Relaxed structures: CsSnBr3

Biaxial strain was applied to CsSnBr3 in the (001) plane. Positive strain is tensile. The atoms and the rest of the lattice relaxed, so that the only stress is the imposed one.

CsSnBr3 (P4/mbm), relaxed in HSE06 (VASP):
{"group": "P4/mbm", "cell": {"a": 8.208, "c": 5.901}, "sites": [["Br", "2b", 0, 0, 0.5], ["Br", "4g", 0.2063, 0.7063, 0], ["Cs", "2c", 0, 0.5, 0.5], ["Sn", "2a", 0, 0, 0]]}

CsSnBr3 (P4/mbm), -1.5% biaxial strain in the (001) plane, relaxed in HSE06 (VASP):
{"group": "P4/mbm", "cell": {"a": 8.085, "c": 5.953}, "sites": [["Br", "2b", 0, 0, 0.5], ["Br", "4g", 0.1975, 0.6975, 0], ["Cs", "2c", 0, 0.5, 0.5], ["Sn", "2a", 0, 0, 0]]}

CsSnBr3 (P4/mbm), -1.5% biaxial strain in the (001) plane, relaxed in PBEsol (VASP):
{"group": "P4/mbm", "cell": {"a": 7.928, "c": 5.899}, "sites": [["Br", "2b", 0, 0, 0.5], ["Br", "4g", 0.1905, 0.6905, 0], ["Cs", "2c", 0, 0.5, 0.5], ["Sn", "2a", 0, 0, 0]]}

CsSnBr3 (P4/mbm), -1.5% biaxial strain in the (001) plane, relaxed in r2SCAN (VASP):
{"group": "P4/mbm", "cell": {"a": 8.034, "c": 5.96}, "sites": [["Br", "2b", 0, 0, 0.5], ["Br", "4g", 0.1953, 0.6953, 0], ["Cs", "2c", 0, 0.5, 0.5], ["Sn", "2a", 0, 0, 0]]}

CsSnBr3 (P4/mbm), +1.5% biaxial strain in the (001) plane, relaxed in HSE06 (VASP):
{"group": "P4/mbm", "cell": {"a": 8.331, "c": 5.857}, "sites": [["Br", "2b", 0, 0, 0.5], ["Br", "4g", 0.2154, 0.7154, 0], ["Cs", "2c", 0, 0.5, 0.5], ["Sn", "2a", 0, 0, 0]]}

CsSnBr3 (P4/mbm), +1.5% biaxial strain in the (001) plane, relaxed in PBEsol (VASP):
{"group": "P4/mbm", "cell": {"a": 8.17, "c": 5.805}, "sites": [["Br", "2b", 0, 0, 0.5], ["Br", "4g", 0.2082, 0.7082, 0], ["Cs", "2c", 0, 0.5, 0.5], ["Sn", "2a", 0, 0, 0]]}

CsSnBr3 (P4/mbm), +1.5% biaxial strain in the (001) plane, relaxed in r2SCAN (VASP):
{"group": "P4/mbm", "cell": {"a": 8.279, "c": 5.858}, "sites": [["Br", "2b", 0, 0, 0.5], ["Br", "4g", 0.2142, 0.7142, 0], ["Cs", "2c", 0, 0.5, 0.5], ["Sn", "2a", 0, 0, 0]]}

CsSnBr3 (P4/mbm), +3% biaxial strain in the (001) plane, relaxed in HSE06 (VASP):
{"group": "P4/mbm", "cell": {"a": 8.454, "c": 5.823}, "sites": [["Br", "2b", 0, 0, 0.5], ["Br", "4g", 0.2262, 0.7262, 0], ["Cs", "2c", 0, 0.5, 0.5], ["Sn", "2a", 0, 0, 0]]}

CsSnBr3 (P4/mbm), +3% biaxial strain in the (001) plane, relaxed in PBEsol (VASP):
{"group": "P4/mbm", "cell": {"a": 8.291, "c": 5.77}, "sites": [["Br", "2b", 0, 0, 0.5], ["Br", "4g", 0.218, 0.718, 0], ["Cs", "2c", 0, 0.5, 0.5], ["Sn", "2a", 0, 0, 0]]}

CsSnBr3 (P4/mbm), +3% biaxial strain in the (001) plane, relaxed in r2SCAN (VASP):
{"group": "P4/mbm", "cell": {"a": 8.401, "c": 5.82}, "sites": [["Br", "2b", 0, 0, 0.5], ["Br", "4g", 0.225, 0.725, 0], ["Cs", "2c", 0, 0.5, 0.5], ["Sn", "2a", 0, 0, 0]]}

CsSnBr3 (P4/mbm), +3% biaxial strain in the (001) plane, other dimensions held, relaxed in HSE06 (VASP):
{"group": "P4/mbm", "cell": {"a": 8.454, "c": 5.902}, "sites": [["Br", "2b", 0, 0, 0.5], ["Br", "4g", 0.2224, 0.7224, 0], ["Cs", "2c", 0, 0.5, 0.5], ["Sn", "2a", 0, 0, 0]]}

CsSnBr3 (P4/mbm), +3% biaxial strain in the (001) plane, other dimensions held, relaxed in PBEsol (VASP):
{"group": "P4/mbm", "cell": {"a": 8.291, "c": 5.847}, "sites": [["Br", "2b", 0, 0, 0.5], ["Br", "4g", 0.2147, 0.7147, 0], ["Cs", "2c", 0, 0.5, 0.5], ["Sn", "2a", 0, 0, 0]]}

CsSnBr3 (P4/mbm), +3% biaxial strain in the (001) plane, other dimensions held, relaxed in r2SCAN (VASP):
{"group": "P4/mbm", "cell": {"a": 8.401, "c": 5.904}, "sites": [["Br", "2b", 0, 0, 0.5], ["Br", "4g", 0.2212, 0.7212, 0], ["Cs", "2c", 0, 0.5, 0.5], ["Sn", "2a", 0, 0, 0]]}
